Relaxed structures from a DFT study of F on O's site in a stack of orthorhombic Hf0.5Zr0.5O2 between W(001) electrodes

They can include metastable forms and reference structures, such as a clean host or a free molecule. Learned potentials proposed many of the starting structures, and made any amorphous part.

A periodic cell (FHf30O119W78Zr30), relaxed in r2SCAN:
258
Lattice="11.3919 0 0 0.3881 11.6729 0 0.2704 -0.4301 26.0584" pbc="T T T"
W 10.193 6.914 0.03
W 10.846 2.395 0.083
W 3.935 3.288 0.099
W 8.268 4.213 0.059
W 9.464 11.431 0.057
W 8.659 1.995 1.43
W 10.529 4.69 1.439
W 9.786 9.151 1.438
W 2.781 10.03 1.432
W 7.223 10.947 1.436
W 11.249 0.183 1.456
W 1.687 2.895 1.471
W 6.124 3.783 1.466
W 3.575 5.534 1.515
W 7.963 6.492 1.465
W 0.972 7.395 1.465
W 5.411 8.309 1.501
W 4.215 1.1 1.55
W 2.053 0.639 3.101
W 6.459 1.537 3.062
W 10.877 2.448 3.097
W 3.893 3.342 3.143
W 8.315 4.239 3.105
W 1.318 5.117 3.067
W 5.765 6.036 3.093
W 10.151 6.929 3.088
W 3.187 7.802 3.067
W 7.595 8.716 3.099
W 0.605 9.607 3.097
W 4.999 10.5 3.058
W 9.435 11.394 3.085
W 11.258 0.199 4.604
W 4.259 1.091 4.618
W 8.669 1.982 4.58
W 1.705 2.889 4.618
W 6.102 3.788 4.611
W 10.498 4.695 4.623
W 0.966 7.37 4.615
W 5.388 8.265 4.638
W 9.802 9.156 4.641
W 2.803 10.065 4.589
W 7.217 10.961 4.552
W 3.537 5.579 4.652
W 7.939 6.489 4.659
W 6.495 1.579 6.207
W 10.87 2.459 6.203
W 8.262 4.215 6.233
W 1.275 5.075 6.206
W 10.152 6.923 6.238
W 3.147 7.822 6.197
W 0.657 9.644 6.225
W 4.983 10.493 6.18
W 9.424 11.385 6.184
W 2.055 0.637 6.28
W 3.898 3.376 6.283
W 5.749 5.988 6.266
W 7.614 8.75 6.291
W 7.166 11.009 7.489
W 4.31 1.147 7.614
W 11.103 0.177 7.681
W 8.875 1.98 7.695
W 1.665 2.885 7.67
W 6.144 3.818 7.693
W 0.911 7.349 7.693
W 5.362 8.179 7.736
W 2.887 10.028 7.701
W 10.253 4.766 7.811
W 3.391 5.658 7.804
W 7.984 6.504 7.89
W 10.109 9.132 7.866
O 4.311 7.052 9.183
O 9.843 1.001 9.33
O 1.916 6.153 9.278
O 7.166 11.12 9.405
O 4.404 1.05 9.612
O 0.853 2.458 9.61
O 10.938 4.765 9.719
O 9.616 9.731 9.726
O 3.117 10.367 9.668
Hf 2.333 0.755 9.771
Hf 5.845 5.834 9.767
Hf 7.649 9.125 9.815
F 6.011 3.587 9.904
Hf 6.373 1.286 10.251
Hf 10.181 2.863 10.334
Hf 1.734 4.271 10.33
Hf 4.308 8.878 10.369
Hf 9.006 6.161 10.458
Hf 10.97 11.106 10.52
Hf 0.994 7.491 10.579
O 6.13 9.258 11.295
O 1.079 -0.08 11.373
O 2.562 2.082 11.446
O 7.915 2.272 11.393
O 3.49 4.531 11.35
O 11.78 9.271 11.399
O 7.282 5.815 11.542
O 10.642 6.907 11.48
O 4.976 6.971 11.506
O 7.05 -0.154 11.645
O 9.352 4.402 11.565
O 2.695 8.132 11.579
O 8.407 8.105 11.575
O 10.372 1.323 11.816
O 0.409 3.53 11.901
O 1.441 5.881 11.884
O 5.227 1.393 12.07
O 3.959 10.433 12.063
O 9.854 10.627 12.243
O 5.687 4.154 12.646
Zr 0.928 1.648 12.703
Zr 4.087 2.934 12.706
Zr 3.414 6.204 12.663
Zr 6.57 7.592 12.663
Zr 2.088 9.955 12.693
Zr 8.506 0.692 12.781
Zr 7.621 3.975 12.782
Zr 10.129 8.68 12.764
Zr 5.773 11.046 12.769
Zr 11.031 5.194 12.882
O 5.948 9.235 13.928
O 1.058 -0.082 13.953
O 2.591 2.068 14.011
O 3.382 4.598 14.016
O 5.062 6.728 14.015
O 10.428 6.944 13.994
O 0.553 9.085 13.979
O 7.911 2.303 14.057
O 9.468 4.459 14.06
O 7.486 11.427 14.123
O 2.591 7.268 14.385
O 7.803 7.555 14.36
O 11.54 2.636 14.479
O 4.641 0.202 14.593
O 9.767 0.597 14.566
O 0.786 5.229 14.605
O 9.515 9.533 14.603
O 3.192 9.865 14.569
O 7.118 4.936 14.691
O 5.141 2.829 14.788
Hf 11.204 10.673 15.247
Hf 2.736 0.197 15.304
Hf 9.671 2.572 15.32
Hf 1.893 3.624 15.317
Hf 5.172 4.845 15.253
Hf 8.776 6.022 15.326
Hf 0.734 7.266 15.29
Hf 4.28 8.289 15.271
Hf 7.584 9.588 15.286
Hf 6.315 1.322 15.376
O 2.497 1.888 16.547
O 10.344 6.738 16.488
O 5.816 9.055 16.505
O 1.329 11.393 16.533
O 7.868 2.078 16.595
O 9.408 4.251 16.578
O 3.386 4.415 16.563
O 4.935 6.562 16.576
O 11.854 8.916 16.609
O 7.329 11.213 16.591
O 3.148 8.317 17.025
O 8.252 8.594 16.993
O 10.072 10.673 16.977
O 10.327 1.645 17.051
O 0.742 3.634 17.064
O 1.373 6.317 17.07
O 3.746 10.962 17.094
O 5.227 1.313 17.157
O 5.832 4.01 17.152
O 7.693 6.017 17.151
Zr 8.635 0.502 17.828
Zr 11.021 5.176 17.765
Zr 6.54 7.539 17.847
Zr 10.101 8.675 17.807
Zr 0.818 1.571 17.854
Zr 4.126 2.875 17.864
Zr 7.711 3.967 17.874
Zr 3.243 6.309 17.856
Zr 2.062 9.849 17.887
Zr 5.629 10.976 17.853
O 10.428 6.957 18.967
O 7.061 -0.18 19.096
O 1.168 -0.075 19.115
O 2.59 2.154 19.107
O 9.547 4.442 19.137
O 3.533 4.638 19.109
O 5.959 9.31 19.105
O 7.992 2.299 19.181
O 5.092 6.833 19.232
O 0.575 9.144 19.345
O 9.463 9.771 19.425
O 9.807 0.592 19.506
O 0.857 5.241 19.548
O 4.678 0.284 19.637
O 11.531 2.583 19.585
O 2.665 7.29 19.644
O 7.847 7.662 19.565
O 3.356 9.828 19.61
O 5.273 2.892 19.711
O 7.087 4.942 19.695
Hf 0.69 7.199 20.224
Hf 7.616 9.667 20.248
Hf 1.807 3.622 20.348
Hf 8.85 6.08 20.313
Hf 2.826 0.061 20.436
Hf 6.446 1.328 20.42
Hf 9.657 2.562 20.411
Hf 5.152 4.984 20.364
Hf 4.359 8.336 20.59
Hf 11.135 10.741 20.552
O 10.424 6.696 21.43
O 2.537 1.821 21.643
O 7.561 11.185 21.6
O 9.469 4.318 21.738
O 3.283 4.436 21.654
O 6.179 8.928 21.713
O 1.47 11.208 21.686
O 7.943 2.209 21.778
O 10.296 1.036 21.878
O 4.864 6.514 21.868
O 10.408 9.566 21.924
O 0.579 3.43 22.035
O 5.786 3.91 22.042
O 7.697 6.273 22.03
O 1.328 6.455 22.001
O 5.276 1.195 22.117
O 4.1 10.813 22.113
O 3.132 8.287 22.263
Zr 4.163 2.781 22.549
Zr 0.778 1.352 22.75
Zr 7.607 4.312 22.723
Zr 11.188 5.315 22.776
Zr 3.068 6.294 23.026
Zr 6.027 10.964 22.974
Zr 6.42 7.42 23.332
Zr 8.879 1.229 23.502
Zr 2.857 9.889 23.606
Zr 10.197 8.935 23.911
O 6.952 0.646 24.04
O 1.522 5.055 24.005
O 8.041 8.479 23.98
O 0.928 9.22 24.022
O 1.92 0.294 24.104
O 6.593 5.442 24.141
O 10.364 6.636 24.107
O 5.187 9.385 24.116
O 9.764 11.004 24.105
O 10.847 1.897 24.21
O 8.483 3.256 24.216
O 3.808 3.298 24.341
W 6.444 0.798 25.92
W 1.74 5.024 25.916
W 5.147 10.215 25.926
W 2.426 0.098 26.031
W 5.985 5.824 25.966
W 3.622 7.118 25.982
W 7.811 8.266 26.038
W 0.905 9.198 26.04

A periodic cell (FHf30O119W78Zr30), relaxed in r2SCAN:
258
Lattice="11.3919 0 0 0.3881 11.6729 0 0.2704 -0.4301 26.0584" pbc="T T T"
W 10.192 6.911 0.033
W 10.857 2.389 0.081
W 3.949 3.284 0.095
W 8.28 4.21 0.056
W 9.47 11.426 0.057
W 8.67 1.989 1.429
W 10.541 4.683 1.431
W 9.795 9.146 1.44
W 2.789 10.024 1.435
W 7.232 10.945 1.435
W 11.257 0.174 1.456
W 1.698 2.887 1.468
W 6.135 3.778 1.461
W 3.585 5.528 1.511
W 7.971 6.488 1.459
W 0.978 7.387 1.465
W 5.419 8.305 1.498
W 4.224 1.094 1.55
W 2.063 0.631 3.099
W 6.471 1.534 3.06
W 10.889 2.438 3.092
W 3.905 3.334 3.137
W 8.328 4.234 3.102
W 1.331 5.109 3.065
W 5.773 6.032 3.089
W 10.161 6.92 3.094
W 3.193 7.796 3.063
W 7.604 8.712 3.095
W 0.614 9.596 3.099
W 5.008 10.496 3.056
W 9.445 11.384 3.085
W 11.268 0.186 4.601
W 4.272 1.084 4.616
W 8.683 1.979 4.582
W 1.721 2.88 4.613
W 6.116 3.785 4.604
W 10.513 4.681 4.606
W 3.546 5.574 4.644
W 7.95 6.485 4.645
W 0.97 7.358 4.621
W 5.395 8.264 4.632
W 9.811 9.143 4.649
W 2.812 10.058 4.59
W 7.23 10.96 4.551
W 6.513 1.578 6.207
W 10.891 2.437 6.194
W 8.28 4.223 6.231
W 1.292 5.061 6.209
W 3.156 7.813 6.19
W 0.658 9.629 6.227
W 4.997 10.49 6.178
W 9.434 11.375 6.184
W 2.068 0.623 6.275
W 3.92 3.371 6.274
W 5.757 5.987 6.256
W 10.15 6.882 6.268
W 7.619 8.751 6.282
W 7.179 11.009 7.489
W 4.328 1.137 7.612
W 11.123 0.152 7.669
W 8.91 1.978 7.7
W 1.709 2.872 7.661
W 6.15 3.836 7.68
W 10.344 4.633 7.731
W 0.929 7.354 7.689
W 5.353 8.181 7.735
W 2.906 10.017 7.701
W 3.428 5.662 7.8
W 7.911 6.569 7.842
W 10.115 9.089 7.891
O 4.358 7.021 9.194
O 9.872 0.994 9.328
O 1.925 6.2 9.268
O 7.191 11.109 9.404
O 4.42 1.047 9.605
O 0.913 2.474 9.627
O 10.965 4.799 9.716
O 3.123 10.369 9.664
Hf 2.357 0.749 9.789
Hf 5.908 5.835 9.81
O 9.633 9.706 9.764
F 6.056 3.579 9.859
Hf 7.667 9.139 9.886
Hf 9.141 5.939 10.239
Hf 6.379 1.255 10.288
Hf 10.291 2.828 10.314
Hf 1.735 4.333 10.286
Hf 4.279 8.855 10.366
Hf 10.981 11.105 10.536
Hf 0.937 7.509 10.575
O 6.062 9.255 11.278
O 1.074 -0.092 11.374
O 7.871 2.228 11.408
O 3.428 4.528 11.383
O 10.526 6.918 11.424
O 11.773 9.263 11.421
O 2.608 1.998 11.489
O 9.386 4.297 11.545
O 7.423 5.873 11.523
O 4.994 6.932 11.527
O 2.679 8.126 11.565
O 7.448 11.459 11.653
O 10.385 1.346 11.816
O 8.323 8.363 11.78
O 0.469 3.544 11.897
O 1.392 5.928 11.87
O 5.233 1.361 12.076
O 3.934 10.434 12.079
O 9.929 10.677 12.285
O 5.713 4.127 12.474
Zr 0.947 1.649 12.71
Zr 4.1 2.935 12.702
Zr 7.626 3.973 12.745
Zr 3.393 6.218 12.671
Zr 6.584 7.581 12.687
Zr 2.078 9.949 12.714
Zr 8.5 0.687 12.792
Zr 10.09 8.693 12.768
Zr 5.76 11.024 12.773
Zr 11.012 5.193 12.865
O 5.937 9.235 13.939
O 1.062 -0.072 13.961
O 2.593 2.09 14.033
O 3.408 4.609 14.02
O 5.038 6.731 14.035
O 10.428 6.952 13.97
O 0.553 9.099 14.008
O 7.089 -0.234 14.129
O 7.924 2.317 14.054
O 9.462 4.475 14.05
O 2.577 7.286 14.376
O 7.765 7.558 14.437
O 11.535 2.647 14.473
O 4.635 0.213 14.597
O 9.759 0.606 14.583
O 7.087 4.95 14.633
O 0.787 5.238 14.581
O 9.504 9.537 14.624
O 3.189 9.875 14.59
O 5.175 2.861 14.732
Hf 2.735 0.21 15.313
Hf 9.67 2.581 15.315
Hf 1.884 3.639 15.315
Hf 5.162 4.868 15.279
Hf 8.757 6.017 15.321
Hf 0.716 7.28 15.278
Hf 4.271 8.298 15.279
Hf 7.575 9.592 15.295
Hf 11.197 10.68 15.253
Hf 6.31 1.336 15.365
O 0.932 -0.271 16.539
O 10.327 6.748 16.476
O 5.802 9.069 16.516
O 2.485 1.897 16.559
O 7.857 2.09 16.595
O 9.393 4.259 16.573
O 3.378 4.416 16.569
O 4.921 6.574 16.596
O 11.846 8.92 16.619
O 7.325 11.228 16.595
O 3.136 8.323 17.034
O 8.234 8.618 17.024
O 10.069 10.682 16.991
O 5.211 1.326 17.14
O 10.316 1.657 17.056
O 0.727 3.643 17.058
O 5.824 4.011 17.149
O 7.67 6.016 17.14
O 1.363 6.32 17.059
O 3.736 10.974 17.107
Zr 8.625 0.513 17.823
Zr 11.009 5.187 17.758
Zr 10.092 8.686 17.811
Zr 0.807 1.578 17.855
Zr 4.114 2.877 17.874
Zr 7.705 3.969 17.875
Zr 3.223 6.319 17.866
Zr 6.531 7.548 17.852
Zr 2.052 9.857 17.887
Zr 5.626 10.986 17.85
O 10.419 6.962 18.964
O 7.055 -0.175 19.098
O 1.154 -0.067 19.123
O 2.58 2.16 19.115
O 9.538 4.447 19.132
O 3.527 4.646 19.114
O 5.946 9.32 19.11
O 7.984 2.304 19.183
O 5.084 6.842 19.243
O 0.569 9.149 19.348
O 9.462 9.77 19.442
O 9.798 0.597 19.508
O 0.852 5.249 19.542
O 4.671 0.296 19.634
O 11.524 2.592 19.588
O 7.835 7.663 19.57
O 3.344 9.834 19.616
O 5.267 2.897 19.714
O 7.079 4.948 19.694
O 2.655 7.296 19.651
Hf 0.678 7.206 20.226
Hf 7.608 9.671 20.247
Hf 8.843 6.082 20.313
Hf 2.82 0.066 20.435
Hf 6.441 1.332 20.423
Hf 9.651 2.563 20.41
Hf 1.799 3.632 20.351
Hf 5.147 4.992 20.368
Hf 4.354 8.347 20.594
Hf 11.133 10.747 20.552
O 10.416 6.699 21.431
O 2.535 1.825 21.647
O 7.559 11.187 21.601
O 9.466 4.32 21.735
O 3.279 4.441 21.658
O 6.178 8.931 21.717
O 1.471 11.21 21.692
O 7.94 2.209 21.78
O 10.296 1.038 21.878
O 4.861 6.519 21.875
O 10.423 9.565 21.93
O 0.576 3.434 22.038
O 5.783 3.913 22.042
O 7.692 6.272 22.031
O 1.322 6.454 21.999
O 5.274 1.197 22.121
O 4.101 10.814 22.109
O 3.127 8.289 22.267
Zr 4.16 2.784 22.552
Zr 7.606 4.311 22.723
Zr 0.779 1.354 22.75
Zr 11.182 5.317 22.775
Zr 3.063 6.296 23.023
Zr 6.026 10.964 22.974
Zr 6.418 7.421 23.334
Zr 8.88 1.227 23.503
Zr 2.855 9.896 23.602
Zr 10.201 8.933 23.907
O 6.954 0.642 24.04
O 1.518 5.056 24.003
O 8.043 8.479 23.978
O 0.931 9.218 24.024
O 1.923 0.3 24.105
O 6.595 5.441 24.142
O 10.367 6.639 24.109
O 5.184 9.384 24.115
O 9.769 11.002 24.106
O 10.849 1.895 24.211
O 8.489 3.255 24.214
O 3.809 3.308 24.342
W 6.448 0.8 25.918
W 1.75 5.021 25.911
W 5.15 10.212 25.926
W 2.43 0.093 26.032
W 5.99 5.821 25.966
W 3.626 7.112 25.983
W 7.821 8.268 26.036
W 0.917 9.189 26.04

A periodic cell (FHf30O119W78Zr30), relaxed in r2SCAN:
258
Lattice="11.3919 0 0 0.3881 11.6729 0 0.2704 -0.4301 26.0584" pbc="T T T"
W 10.194 6.921 0.036
W 10.857 2.393 0.085
W 3.958 3.291 0.095
W 8.285 4.207 0.063
W 9.471 11.426 0.056
W 8.673 1.988 1.433
W 10.543 4.685 1.436
W 9.801 9.147 1.446
W 2.797 10.023 1.433
W 7.237 10.946 1.433
W 11.261 0.173 1.46
W 4.223 1.09 1.543
W 1.7 2.884 1.467
W 6.136 3.776 1.462
W 3.584 5.531 1.511
W 7.978 6.484 1.459
W 0.983 7.385 1.469
W 5.425 8.299 1.503
W 2.068 0.627 3.106
W 6.474 1.533 3.065
W 10.891 2.439 3.096
W 3.904 3.33 3.134
W 8.331 4.233 3.112
W 1.329 5.107 3.067
W 5.777 6.031 3.079
W 10.169 6.922 3.103
W 3.196 7.795 3.064
W 7.609 8.713 3.091
W 0.628 9.599 3.105
W 5.015 10.492 3.062
W 9.453 11.391 3.086
W 7.24 10.963 4.541
W 11.278 0.182 4.608
W 4.277 1.077 4.612
W 8.689 1.989 4.59
W 1.714 2.875 4.614
W 6.12 3.786 4.6
W 10.507 4.685 4.613
W 3.536 5.568 4.639
W 7.967 6.491 4.644
W 0.98 7.356 4.627
W 5.398 8.257 4.643
W 9.83 9.152 4.648
W 2.829 10.052 4.6
W 6.522 1.576 6.218
W 10.883 2.442 6.205
W 1.286 5.055 6.214
W 5.747 5.981 6.19
W 3.164 7.799 6.205
W 7.629 8.776 6.239
W 0.679 9.625 6.241
W 5.02 10.463 6.194
W 9.452 11.381 6.187
W 2.08 0.611 6.282
W 3.918 3.356 6.269
W 8.268 4.24 6.266
W 10.149 6.894 6.292
W 7.219 11.025 7.484
W 4.345 1.099 7.594
W 11.149 0.153 7.682
W 8.884 1.966 7.698
W 1.699 2.862 7.669
W 6.07 3.883 7.683
W 10.372 4.656 7.727
W 0.976 7.328 7.694
W 2.937 9.985 7.707
W 3.443 5.608 7.827
W 7.883 6.787 7.834
W 5.383 7.915 7.821
W 10.13 9.131 7.895
O 9.871 0.983 9.329
O 1.926 6.17 9.268
O 4.407 6.89 9.299
O 7.092 10.992 9.403
O 4.424 0.995 9.603
O 0.875 2.442 9.634
Hf 2.365 0.748 9.734
O 10.969 4.787 9.737
O 3.175 10.357 9.675
F 5.963 3.324 9.806
O 9.662 9.718 9.793
Hf 7.728 9.114 9.943
Hf 6.382 1.167 10.249
Hf 9.104 5.924 10.184
Hf 10.276 2.82 10.301
Hf 1.742 4.284 10.266
Hf 5.501 5.377 10.348
Hf 4.263 8.815 10.385
Hf 11.026 11.115 10.523
Hf 0.927 7.487 10.552
O 3.581 4.661 11.214
O 6.067 9.167 11.28
O 1.132 -0.068 11.377
O 2.619 2.154 11.421
O 7.883 2.191 11.39
O 10.506 6.9 11.389
O 11.799 9.26 11.411
O 7.372 5.873 11.461
O 9.364 4.303 11.557
O 2.663 8.118 11.57
O 7.466 11.406 11.648
O 4.942 6.918 11.669
O 10.407 1.341 11.814
O 0.451 3.546 11.909
O 1.406 5.896 11.869
O 8.332 8.356 11.851
O 5.235 1.34 12.071
O 3.961 10.384 12.088
O 5.758 4.13 12.177
O 9.965 10.679 12.288
Zr 4.133 2.936 12.647
Zr 0.968 1.671 12.686
Zr 7.668 3.934 12.733
Zr 6.601 7.575 12.747
Zr 2.085 9.965 12.711
Zr 8.519 0.668 12.781
Zr 10.999 5.205 12.836
Zr 3.302 6.29 12.765
Zr 10.127 8.701 12.758
Zr 5.773 11.008 12.777
O 1.072 -0.062 13.954
O 2.627 2.093 13.993
O 7.961 2.319 14.04
O 3.441 4.598 13.953
O 10.415 6.952 13.96
O 0.567 9.097 14.008
O 5.963 9.246 13.955
O 7.101 -0.216 14.131
O 9.477 4.464 14.056
O 5.019 6.759 14.115
O 2.563 7.306 14.424
O 11.559 2.627 14.47
O 7.058 4.997 14.503
O 0.809 5.245 14.546
O 7.76 7.569 14.486
O 4.644 0.228 14.584
O 9.768 0.605 14.581
O 5.267 2.911 14.586
O 9.517 9.537 14.617
O 3.199 9.881 14.588
Hf 2.744 0.214 15.308
Hf 6.318 1.354 15.346
Hf 9.694 2.572 15.318
Hf 1.884 3.635 15.292
Hf 5.164 4.898 15.298
Hf 8.752 6.004 15.316
Hf 0.682 7.281 15.293
Hf 4.28 8.332 15.33
Hf 7.601 9.604 15.313
Hf 11.207 10.685 15.251
O 0.937 -0.268 16.537
O 2.482 1.904 16.538
O 3.391 4.408 16.528
O 10.32 6.735 16.468
O 5.815 9.075 16.534
O 7.866 2.083 16.585
O 9.377 4.257 16.571
O 4.915 6.579 16.645
O 11.842 8.923 16.627
O 7.324 11.24 16.599
O 0.719 3.654 17.021
O 1.362 6.321 17.049
O 8.242 8.625 17.04
O 10.067 10.69 16.979
O 5.192 1.347 17.09
O 10.325 1.658 17.057
O 5.845 3.992 17.084
O 7.644 6.013 17.098
O 3.135 8.341 17.058
O 3.747 10.974 17.092
Zr 8.632 0.517 17.831
Zr 11.011 5.185 17.762
Zr 10.092 8.702 17.829
Zr 0.817 1.589 17.853
Zr 4.119 2.888 17.877
Zr 7.707 3.967 17.879
Zr 3.208 6.345 17.89
Zr 6.537 7.552 17.874
Zr 2.049 9.877 17.902
Zr 5.629 11.005 17.853
O 10.43 6.971 18.96
O 7.053 -0.147 19.105
O 1.19 -0.045 19.114
O 2.574 2.209 19.098
O 9.536 4.465 19.129
O 3.559 4.669 19.096
O 5.962 9.345 19.114
O 8 2.317 19.185
O 5.088 6.878 19.276
O 0.567 9.168 19.36
O 9.456 9.801 19.431
O 9.812 0.608 19.507
O 0.868 5.263 19.525
O 4.66 0.33 19.613
O 11.521 2.618 19.565
O 7.852 7.675 19.571
O 3.355 9.84 19.614
O 5.296 2.914 19.675
O 7.07 4.978 19.654
O 2.649 7.313 19.657
Hf 0.676 7.219 20.235
Hf 8.846 6.087 20.322
Hf 7.612 9.683 20.257
Hf 6.447 1.351 20.432
Hf 9.665 2.566 20.419
Hf 1.793 3.646 20.358
Hf 5.152 5.016 20.374
Hf 2.832 0.058 20.456
Hf 4.355 8.369 20.629
Hf 11.12 10.754 20.58
O 10.418 6.703 21.432
O 2.536 1.829 21.645
O 3.289 4.439 21.643
O 7.555 11.199 21.604
O 9.462 4.327 21.731
O 6.185 8.932 21.72
O 1.465 11.221 21.683
O 7.943 2.211 21.781
O 10.299 1.041 21.88
O 4.857 6.523 21.893
O 10.395 9.567 21.927
O 0.565 3.428 22.026
O 5.794 3.901 22.021
O 7.678 6.263 22.019
O 1.328 6.433 21.99
O 5.256 1.195 22.112
O 4.105 10.782 22.104
O 3.111 8.285 22.277
Zr 4.16 2.793 22.555
Zr 7.608 4.309 22.731
Zr 0.786 1.347 22.759
Zr 11.184 5.319 22.784
Zr 3.061 6.299 23.049
Zr 6.028 10.969 22.986
Zr 6.414 7.42 23.348
Zr 8.884 1.229 23.512
Zr 2.863 9.868 23.644
Zr 10.196 8.932 23.94
O 6.951 0.66 24.037
O 1.519 5.051 24.002
O 8.049 8.467 23.977
O 0.929 9.218 24.027
O 1.933 0.285 24.104
O 6.591 5.435 24.139
O 10.366 6.634 24.106
O 5.204 9.379 24.12
O 9.772 11.01 24.104
O 10.857 1.898 24.213
O 8.503 3.261 24.215
O 3.821 3.333 24.342
W 6.451 0.804 25.92
W 1.757 5.021 25.915
W 5.174 10.206 25.937
W 2.421 0.097 26.042
W 5.989 5.82 25.966
W 3.63 7.125 25.978
W 7.836 8.259 26.034
W 0.917 9.183 26.046
